Relaxed crystal structures

Zr4Os (I4/m), relaxed in r2SCAN:
{"group": "I4/m", "cell": {"a": 7.934, "c": 3.312}, "sites": [["Zr", "8h", 0.2241, 0.4143, 0], ["Os", "2a", 0, 0, 0]]}

Zr2Be2Zn (Cmmm), relaxed in r2SCAN:
{"group": "Cmmm", "cell": {"a": 3.778, "b": 12.43, "c": 3.297}, "sites": [["Zr", "4i", 0, 0.1298, 0], ["Be", "4j", 0, 0.2962, 0.5], ["Zn", "2c", 0.5, 0, 0.5]]}

Zr2Be2Zn (P4/mbm), relaxed in r2SCAN:
{"group": "P4/mbm", "cell": {"a": 6.243, "c": 3.961}, "sites": [["Zr", "4h", 0.1729, 0.6729, 0.5], ["Be", "4g", 0.3749, 0.8749, 0], ["Zn", "2a", 0, 0, 0]]}

Zr2Be2Hg (P4/mbm), relaxed in r2SCAN:
{"group": "P4/mbm", "cell": {"a": 6.376, "c": 3.999}, "sites": [["Zr", "4g", 0.1707, 0.6707, 0], ["Be", "4h", 0.3773, 0.8773, 0.5], ["Hg", "2b", 0, 0, 0.5]]}

Zr2Be2Hg (Cmmm), relaxed in r2SCAN:
{"group": "Cmmm", "cell": {"a": 3.822, "b": 12.721, "c": 3.384}, "sites": [["Zr", "4i", 0, 0.1372, 0], ["Be", "4j", 0, 0.2959, 0.5], ["Hg", "2c", 0.5, 0, 0.5]]}
